Relaxed surfaces of Sr5Bi3Pt (P63/mcm)

Miller indices refer to the conventional cell with roughly a = 9.7 Å, c = 7.4 Å. A slab's termination, or an adsorbate's site, needn't be the most stable one. Unless it was free, the lattice is the bulk crystal's, which may come from another functional.

A (0001) slab (24 Bi, 8 Pt and 40 Sr atoms, net moment 3 μB), relaxed in r2SCAN+rVV10 with the first 30 atoms held:
72
Lattice="9.7261 0 0 0 16.8461 0 0 0 30.5226" pbc="T T F"
Bi 3.958 0 13.371
Sr 7.402 0 13.371
Sr 1.162 2.013 13.371
Bi 7.747 3.428 13.371
Bi 2.884 4.995 13.371
Sr 6.025 6.411 13.371
Sr 2.539 8.423 13.371
Bi 8.821 8.423 13.371
Sr 6.025 10.436 13.371
Bi 2.884 11.851 13.371
Bi 7.747 13.419 13.371
Sr 1.162 14.834 13.371
Pt 0 0 15.261
Sr 4.863 2.808 15.261
Sr 0 5.615 15.261
Pt 4.863 8.423 15.261
Sr 0 11.231 15.261
Sr 4.863 14.038 15.261
Sr 2.324 0 17.152
Bi 5.768 0 17.152
Sr 8.564 2.013 17.152
Bi 1.979 3.428 17.152
Bi 6.842 4.995 17.152
Sr 3.701 6.411 17.152
Bi 0.905 8.423 17.152
Sr 7.187 8.423 17.152
Sr 3.701 10.436 17.152
Bi 6.842 11.851 17.152
Bi 1.979 13.419 17.152
Sr 8.564 14.834 17.152
Sr 9.594 5.502 7.751
Sr 9.594 11.344 7.751
Pt 9.196 0 7.988
Bi 0.97 8.423 9.045
Sr 2.04 0 9.343
Bi 6.821 5.171 9.505
Bi 6.821 11.675 9.505
Bi 1.773 3.485 9.565
Bi 1.773 13.361 9.565
Sr 3.63 6.338 9.695
Sr 3.63 10.508 9.695
Sr 8.35 2.004 9.83
Sr 8.35 14.842 9.83
Sr 7.371 8.423 9.997
Bi 5.406 0 10.473
Sr 4.736 3.063 11.273
Sr 4.736 13.783 11.273
Pt 4.782 8.423 11.433
Sr 9.697 5.623 11.492
Sr 9.697 11.223 11.492
Pt 0.018 0 11.552
Sr 4.892 2.8 19.03
Pt 4.845 8.423 18.971
Sr 4.892 14.046 19.03
Pt 0.081 0 19.09
Sr 0.127 5.36 19.249
Sr 0.127 11.486 19.249
Bi 9.183 8.423 20.05
Sr 7.218 0 20.525
Sr 6.239 6.419 20.693
Sr 6.239 10.427 20.693
Sr 1.233 2.085 20.828
Sr 1.233 14.761 20.828
Bi 7.768 3.252 21.017
Bi 3.09 4.938 20.957
Bi 3.09 11.908 20.957
Bi 7.768 13.594 21.017
Sr 2.823 8.423 21.18
Bi 3.893 0 21.478
Pt 5.394 8.423 22.535
Sr 4.995 2.921 22.772
Sr 4.995 13.925 22.772

A (10-11) slab (12 Bi, 4 Pt and 20 Sr atoms, net moment 0.4 μB), relaxed in r2SCAN+rVV10 with the first 13 atoms held:
36
Lattice="9.7261 0 0 4.8631 11.3191 0 0 0 25.8327" pbc="T T F"
Bi 3.958 8.839 11.037
Sr 7.402 8.839 11.037
Sr 4.863 5.487 11.506
Bi 6.842 2.596 11.561
Sr 10.888 7.342 12.381
Pt 9.726 10.102 12.444
Sr 3.701 1.543 12.506
Bi 7.747 6.289 13.327
Sr 9.726 3.398 13.381
Bi 0.905 0.046 13.85
Sr 7.187 0.046 13.85
Sr 4.863 8.013 14.319
Bi 2.884 5.122 14.374
Sr 5.219 9.678 7.877
Bi 5.631 6.4 8.303
Bi 7.637 1.812 8.521
Sr 4.53 2.951 8.538
Sr 12.054 6.6 8.664
Bi 2.909 0.081 8.85
Pt 9.64 7.747 9.493
Sr 8.484 4.992 9.706
Sr 10.854 10.47 9.777
Sr 9.961 0.919 10.633
Bi 1.932 3.927 10.567
Sr 8.552 9.737 15.126
Pt 4.837 1.254 15.232
Sr 5.987 4.138 15.578
Sr 2.442 2.539 16.395
Sr 9.47 6.132 16.353
Bi 11.671 8.996 16.476
Bi 8.808 2.644 16.75
Sr 4.814 10.615 17.071
Bi 6.66 7.793 17.224
Sr 6.06 1.021 17.821
Sr 3.784 6.354 17.8
Pt 4.529 3.533 18.137

A (10-12) slab (18 Bi, 6 Pt and 30 Sr atoms, net moment 1.7 μB), relaxed in r2SCAN+rVV10 with the first 18 atoms held:
54
Lattice="9.7261 0 0 0 18.4653 0 0 0 25.1726" pbc="T T F"
Sr 2.324 3.87 11.149
Bi 5.768 3.87 11.149
Sr 2.539 13.103 11.149
Bi 8.821 13.103 11.149
Sr 4.863 7.206 11.724
Sr 0 16.439 11.724
Sr 8.564 2.034 11.973
Sr 6.025 11.267 11.973
Bi 1.979 0.743 12.553
Bi 2.884 9.976 12.553
Pt 0 4.644 12.874
Pt 4.863 13.877 12.874
Bi 7.747 8.546 13.195
Bi 6.842 17.778 13.195
Sr 1.162 7.255 13.774
Sr 3.701 16.487 13.774
Sr 4.863 2.083 14.023
Sr 0 11.316 14.023
Sr 7.535 2.185 8.023
Sr 7.054 11.417 8.023
Sr 4.46 5.936 8.13
Sr 0.403 15.168 8.13
Bi 4.328 2.729 8.485
Bi 0.535 11.962 8.485
Bi 6.572 8.334 8.942
Bi 8.017 17.566 8.942
Sr 1.392 0.653 9.107
Sr 3.471 9.886 9.107
Pt 0.078 3.261 9.294
Pt 4.785 12.494 9.294
Bi 1.91 6.954 9.837
Bi 2.953 16.186 9.837
Sr 8.55 5.751 10.313
Sr 6.039 14.984 10.313
Sr 5.042 0.234 10.52
Sr 9.547 9.466 10.52
Sr 7.464 5.384 14.534
Sr 7.125 14.617 14.534
Bi 4.058 5.526 14.807
Bi 0.805 14.759 14.807
Sr 1.211 3.542 15.402
Sr 4.436 8.906 15.413
Sr 3.652 12.774 15.402
Sr 0.427 18.138 15.413
Bi 7.768 2.104 15.827
Bi 6.821 11.337 15.827
Pt 9.633 6.033 16.309
Pt 4.957 15.265 16.309
Sr 8.729 8.642 16.792
Sr 5.86 17.874 16.792
Bi 3.098 1.107 16.859
Bi 1.765 10.339 16.859
Sr 5.065 3.604 17.385
Sr 9.524 12.836 17.385
